Relaxed structures from a DFT study of these cases:
- the reaction Al(CH3)* + 2 F* → Al vacancy + AlF2(CH3)(g) at a top Al atom (originally bonded to 2 O and 2 F) on amorphous Al2O3 with 7.2 F per nm²
- the reaction Al* + F* + CH4(g) → Al(CH3)* + HF(g) at a top Al atom (originally bonded to 2 O and 2 F) on amorphous Al2O3 with 7.2 F per nm²
- the reaction Al* + 3 F* + Al(CH3)3(g) → Al vacancy + AlF2(CH3)(g) + AlF(CH3)2(g) at a top Al atom (originally bonded to 2 O and 2 F) on amorphous Al2O3 with 7.2 F per nm²
- the reaction Al* + F* + Al(CH3)3(g) → Al(CH3)* + AlF(CH3)2(g) at a top Al atom (originally bonded to 2 O and 2 F) on amorphous Al2O3 with 7.2 F per nm²
- gaseous AlF2(CH3)
- the reaction Al* + 3 F* + CH4(g) → Al vacancy + AlF2(CH3)(g) + HF(g) at a top Al atom (originally bonded to 2 O and 2 F) on amorphous Al2O3 with 7.2 F per nm²
- the reaction Al* + 3 F* → Al vacancy + AlF3(g) at a top Al atom (originally bonded to 2 O and 2 F) on amorphous Al2O3 with 7.2 F per nm²
- a top Al atom (originally bonded to 2 O and 2 F) carrying 1 CH3 (the surface has 1 F fewer) on amorphous Al2O3 with 7.2 F per nm²

They can include metastable forms and reference structures, such as a clean host or a free molecule. Learned potentials proposed many of the starting structures, and made any amorphous part.

A slab (Al36CF7H9O53), relaxed in r2SCAN+rVV10 with the first 52 atoms held:
106
Lattice="10.3634 0 0 -0.0736 10.699 0 0 0 30" pbc="T T F"
H 0.559 4.656 6
H 9.607 0.713 6.199
H 5.632 10.403 6.731
O 0.467 5.129 6.829
O 9.748 10.666 6.761
H 9.216 6.821 7.071
O 5.081 10.394 7.52
H 5.85 3.325 7.611
H 1.074 0.032 7.696
O 8.667 6.339 7.703
O 9.895 2.857 7.856
O 7.309 9.059 7.923
O 7.394 1.112 8.008
O 5.21 2.731 8.013
O 2.407 3.369 8.13
Al 9.449 4.684 8.081
Al 1.776 5.05 8.104
O 2.843 6.349 8.106
Al 8.641 10.293 8.097
O 1.708 0.529 8.281
Al 1.059 2.227 8.485
Al 5.694 1.061 8.626
O 7.882 4.029 8.639
O 9.609 8.793 8.656
Al 8.473 2.212 8.85
Al 5.698 9.097 8.78
Al 8.071 7.672 8.858
O 3.776 9.044 9.201
Al 3.864 3.176 9.336
O 0.419 4.942 9.326
O 9.387 0.712 9.424
Al 3.141 7.388 9.432
O 4.031 1.361 9.509
O 6.329 7.542 9.528
Al 2.936 10.63 9.5
O 5.972 10.427 9.972
Al 6.879 4.149 10.114
O 0.801 2.328 10.245
O 5.134 4.168 10.174
Al 10.305 8.272 10.16
O 1.593 7.613 10.329
O 9.011 7.104 10.36
O 7.605 2.534 10.503
O 2.728 4.054 10.619
Al 0.226 0.58 10.739
O 4.096 6.629 10.674
Al 0.954 4.024 10.781
O 1.936 10.629 10.955
O 7.274 5.504 11.122
Al 5.875 6.843 11.183
O 9.971 9.604 11.252
Al 4.009 4.947 11.604
Al 5.907 10.122 11.649
Al 8.89 5.89 11.676
O 10.036 4.496 11.904
Al 1.991 7.337 12.037
Al 8.094 1.859 12.082
O 9.794 1.278 12.244
O 6.342 8.454 12.198
O 2.369 5.739 12.418
O 6.953 0.587 12.54
O 5.286 5.871 12.579
O 4.434 10.578 12.576
O 0.322 7.495 12.697
Al 2.587 10.454 12.693
Al 10.047 9.175 12.931
O 2.828 8.538 13.043
O 8.031 3.186 13.234
O 3.715 3.945 13.182
O 2.305 1.515 13.277
O 8.698 5.898 13.496
O 0.946 10.198 13.552
Al 0.531 1.221 13.698
Al 9.63 4.155 13.745
Al 5.532 0.525 13.937
Al 7.032 8.546 13.898
O 8.778 8.572 13.931
Al 2.425 4.948 14.032
O 5.475 2.273 14.1
Al 3.626 2.436 14.095
Al 5.188 5.905 14.29
Al 10.137 6.828 14.316
O 0.674 5.251 14.383
O 0.007 2.662 14.543
Al 6.92 3.127 14.638
Al 2.864 7.922 14.719
O 3.506 6.263 14.799
O 6.49 7.11 14.753
O 6.538 10.059 14.768
F 9.473 0.309 14.953
F 3.991 0.734 14.955
O 6.229 4.707 15.062
Al 7.715 5.781 15.08
F 1.151 7.743 15.172
F 2.714 3.475 15.262
O 8.642 4.273 15.445
O 7.687 1.899 15.739
F 3.684 8.908 15.74
Al 7.914 0.115 15.797
F 9.059 6.77 15.795
Al 9.292 2.725 15.975
F 9.979 2.373 17.423
H 8.494 8.917 17.351
C 8.085 9.923 17.484
H 7.144 9.819 18.029
H 8.78 10.471 18.124

A slab (Al36CF7H9O53), relaxed in r2SCAN+rVV10 with the first 52 atoms held:
106
Lattice="10.3634 0 0 -0.0736 10.699 0 0 0 30" pbc="T T F"
H 0.559 4.656 6
H 9.607 0.713 6.199
H 5.632 10.403 6.731
O 0.467 5.129 6.829
O 9.748 10.666 6.761
H 9.216 6.821 7.071
O 5.081 10.394 7.52
H 5.85 3.325 7.611
H 1.074 0.032 7.696
O 8.667 6.339 7.703
O 9.895 2.857 7.856
O 7.309 9.059 7.923
O 7.394 1.112 8.008
O 5.21 2.731 8.013
O 2.407 3.369 8.13
Al 9.449 4.684 8.081
Al 1.776 5.05 8.104
O 2.843 6.349 8.106
Al 8.641 10.293 8.097
O 1.708 0.529 8.281
Al 1.059 2.227 8.485
Al 5.694 1.061 8.626
O 7.882 4.029 8.639
O 9.609 8.793 8.656
Al 8.473 2.212 8.85
Al 5.698 9.097 8.78
Al 8.071 7.672 8.858
O 3.776 9.044 9.201
Al 3.864 3.176 9.336
O 0.419 4.942 9.326
O 9.387 0.712 9.424
Al 3.141 7.388 9.432
O 4.031 1.361 9.509
O 6.329 7.542 9.528
Al 2.936 10.63 9.5
O 5.972 10.427 9.972
Al 6.879 4.149 10.114
O 0.801 2.328 10.245
O 5.134 4.168 10.174
Al 10.305 8.272 10.16
O 1.593 7.613 10.329
O 9.011 7.104 10.36
O 7.605 2.534 10.503
O 2.728 4.054 10.619
Al 0.226 0.58 10.739
O 4.096 6.629 10.674
Al 0.954 4.024 10.781
O 1.936 10.629 10.955
O 7.274 5.504 11.122
Al 5.875 6.843 11.183
O 9.971 9.604 11.252
Al 4.009 4.947 11.604
Al 8.883 5.888 11.674
Al 5.913 10.142 11.656
O 10.052 4.524 11.897
Al 8.106 1.855 12.075
Al 1.962 7.364 12.058
O 6.335 8.452 12.181
O 9.8 1.248 12.265
O 2.357 5.767 12.437
O 6.966 0.593 12.55
O 5.294 5.867 12.574
O 4.44 10.593 12.577
Al 2.607 10.457 12.681
O 0.283 7.563 12.797
O 2.854 8.535 13.041
Al 10.013 9.248 12.954
O 8.048 3.227 13.171
O 3.723 3.943 13.156
O 2.34 1.519 13.254
O 8.758 5.947 13.501
O 0.983 10.195 13.527
Al 0.592 1.221 13.709
Al 9.651 4.142 13.715
Al 6.954 8.58 13.89
Al 5.513 0.536 13.969
Al 2.48 4.938 14.035
O 8.643 9.088 14.01
O 5.485 2.287 14.085
Al 3.649 2.441 14.086
Al 5.242 5.883 14.285
O 0.738 5.192 14.399
Al 10.288 6.731 14.368
O 0.079 2.709 14.454
Al 6.972 3.092 14.601
O 6.553 7.09 14.726
Al 2.942 7.916 14.712
O 3.566 6.251 14.798
O 6.411 10.025 14.779
F 3.975 0.775 14.971
O 6.28 4.685 15.046
Al 7.769 5.753 15.069
F 9.86 0.48 15.171
F 1.243 7.692 15.21
F 2.772 3.485 15.264
O 8.67 4.213 15.411
O 7.79 1.738 15.507
Al 8.043 10.594 15.498
F 9.124 6.809 15.741
F 3.759 8.911 15.722
Al 9.349 2.594 15.875
C 8.253 9.72 17.212
H 9.24 9.264 17.327
F 9.974 2.41 17.38
H 7.505 8.941 17.376
H 8.147 10.437 18.032

A slab (Al36CF7H9O53), relaxed in r2SCAN+rVV10 with the first 52 atoms held:
106
Lattice="10.3634 0 0 -0.0736 10.699 0 0 0 30" pbc="T T F"
H 0.559 4.656 6
H 9.607 0.713 6.199
H 5.632 10.403 6.731
O 0.467 5.129 6.829
O 9.748 10.666 6.761
H 9.216 6.821 7.071
O 5.081 10.394 7.52
H 5.85 3.325 7.611
H 1.074 0.032 7.696
O 8.667 6.339 7.703
O 9.895 2.857 7.856
O 7.309 9.059 7.923
O 7.394 1.112 8.008
O 5.21 2.731 8.013
O 2.407 3.369 8.13
Al 9.449 4.684 8.081
Al 1.776 5.05 8.104
O 2.843 6.349 8.106
Al 8.641 10.293 8.097
O 1.708 0.529 8.281
Al 1.059 2.227 8.485
Al 5.694 1.061 8.626
O 7.882 4.029 8.639
O 9.609 8.793 8.656
Al 8.473 2.212 8.85
Al 5.698 9.097 8.78
Al 8.071 7.672 8.858
O 3.776 9.044 9.201
Al 3.864 3.176 9.336
O 0.419 4.942 9.326
O 9.387 0.712 9.424
Al 3.141 7.388 9.432
O 4.031 1.361 9.509
O 6.329 7.542 9.528
Al 2.936 10.63 9.5
O 5.972 10.427 9.972
Al 6.879 4.149 10.114
O 0.801 2.328 10.245
O 5.134 4.168 10.174
Al 10.305 8.272 10.16
O 1.593 7.613 10.329
O 9.011 7.104 10.36
O 7.605 2.534 10.503
O 2.728 4.054 10.619
Al 0.226 0.58 10.739
O 4.096 6.629 10.674
Al 0.954 4.024 10.781
O 1.936 10.629 10.955
O 7.274 5.504 11.122
Al 5.875 6.843 11.183
O 9.971 9.604 11.252
Al 4.009 4.947 11.604
Al 8.889 5.874 11.674
Al 5.935 10.174 11.754
O 10.039 4.473 11.92
Al 8.135 1.821 12.042
Al 1.955 7.295 12.014
O 9.868 1.353 12.199
O 6.328 8.415 12.205
O 7.249 0.428 12.426
O 2.379 5.715 12.441
O 5.292 5.858 12.554
Al 2.598 10.454 12.647
O 0.31 7.493 12.704
O 4.422 10.515 12.812
Al 10.044 9.196 12.938
O 2.359 1.614 13.036
O 2.752 8.545 12.969
O 7.994 3.12 13.243
O 3.832 3.998 13.269
Al 0.675 1.357 13.515
O 8.698 5.852 13.499
O 0.9 10.3 13.602
Al 9.608 4.121 13.778
Al 7.054 8.464 13.883
O 8.822 8.549 13.977
Al 3.597 2.43 14.054
Al 2.426 4.963 14.066
O 5.32 1.933 14.275
Al 5.206 5.763 14.253
Al 10.106 6.833 14.321
O 0.672 5.247 14.389
Al 6.791 2.872 14.54
Al 4.975 0.129 14.621
O 10.339 2.537 14.559
Al 2.921 7.925 14.61
O 6.51 6.981 14.742
O 6.445 9.89 14.732
O 3.549 6.285 14.81
O 6.25 4.527 14.99
F 3.376 0.821 15.098
Al 7.72 5.654 15.076
F 2.606 3.468 15.196
F 1.244 7.763 15.162
F 3.914 9.118 15.307
O 8.73 4.234 15.486
O 7.722 1.763 15.662
F 9.052 6.722 15.798
Al 9.253 2.642 15.98
Al 7.2 0.111 16.132
F 5.495 0.443 16.47
H 9.249 9.647 16.875
F 9.913 2.254 17.434
C 8.299 9.898 17.357
H 7.873 8.956 17.71
H 8.541 10.509 18.228

A slab (Al36CF7H9O53), relaxed in r2SCAN+rVV10 with the first 52 atoms held:
106
Lattice="10.3634 0 0 -0.0736 10.699 0 0 0 30" pbc="T T F"
H 0.559 4.656 6
H 9.607 0.713 6.199
H 5.632 10.403 6.731
O 0.467 5.129 6.829
O 9.748 10.666 6.761
H 9.216 6.821 7.071
O 5.081 10.394 7.52
H 5.85 3.325 7.611
H 1.074 0.032 7.696
O 8.667 6.339 7.703
O 9.895 2.857 7.856
O 7.309 9.059 7.923
O 7.394 1.112 8.008
O 5.21 2.731 8.013
O 2.407 3.369 8.13
Al 9.449 4.684 8.081
Al 1.776 5.05 8.104
O 2.843 6.349 8.106
Al 8.641 10.293 8.097
O 1.708 0.529 8.281
Al 1.059 2.227 8.485
Al 5.694 1.061 8.626
O 7.882 4.029 8.639
O 9.609 8.793 8.656
Al 8.473 2.212 8.85
Al 5.698 9.097 8.78
Al 8.071 7.672 8.858
O 3.776 9.044 9.201
Al 3.864 3.176 9.336
O 0.419 4.942 9.326
O 9.387 0.712 9.424
Al 3.141 7.388 9.432
O 4.031 1.361 9.509
O 6.329 7.542 9.528
Al 2.936 10.63 9.5
O 5.972 10.427 9.972
Al 6.879 4.149 10.114
O 0.801 2.328 10.245
O 5.134 4.168 10.174
Al 10.305 8.272 10.16
O 1.593 7.613 10.329
O 9.011 7.104 10.36
O 7.605 2.534 10.503
O 2.728 4.054 10.619
Al 0.226 0.58 10.739
O 4.096 6.629 10.674
Al 0.954 4.024 10.781
O 1.936 10.629 10.955
O 7.274 5.504 11.122
Al 5.875 6.843 11.183
O 9.971 9.604 11.252
Al 4.009 4.947 11.604
Al 5.933 10.048 11.631
Al 8.886 5.903 11.686
O 10.013 4.5 11.888
Al 1.945 7.306 12.028
Al 8.143 1.857 12.071
O 6.401 8.42 12.22
O 9.825 1.241 12.284
O 2.338 5.712 12.406
O 6.988 0.557 12.496
O 5.276 5.878 12.579
O 4.481 10.542 12.614
O 0.277 7.472 12.668
Al 2.617 10.384 12.702
Al 10.042 9.163 12.918
O 2.821 8.509 12.976
O 7.911 3.145 13.208
O 3.729 3.989 13.192
O 8.656 5.88 13.505
O 0.956 10.165 13.499
O 2.487 1.351 13.571
Al 9.599 4.187 13.741
Al 5.738 0.491 13.812
Al 0.603 1.183 13.818
Al 7.066 8.502 13.977
O 8.828 8.544 13.988
Al 3.625 2.566 14.135
Al 2.368 5.02 14.057
Al 5.176 5.896 14.293
Al 10.058 6.883 14.339
O 5.316 2.072 14.378
O 0.105 2.78 14.354
O 0.634 5.336 14.399
Al 6.948 3.064 14.731
Al 2.829 7.986 14.686
O 3.492 6.334 14.79
O 6.501 7.045 14.786
O 6.441 9.963 14.783
O 6.156 4.634 15.052
Al 7.691 5.664 15.11
F 1.125 7.804 15.147
F 2.7 3.579 15.281
F 10.131 0.701 15.355
O 8.564 4.095 15.384
F 3.567 9.213 15.5
O 7.715 1.705 15.623
Al 9.401 2.404 15.818
F 9.009 6.67 15.828
Al 7.075 0.157 16.342
H 8.994 9.324 16.805
F 5.57 0.635 16.9
F 9.969 2.547 17.357
C 8.225 9.811 17.407
H 7.707 9.037 17.979
H 8.749 10.444 18.129
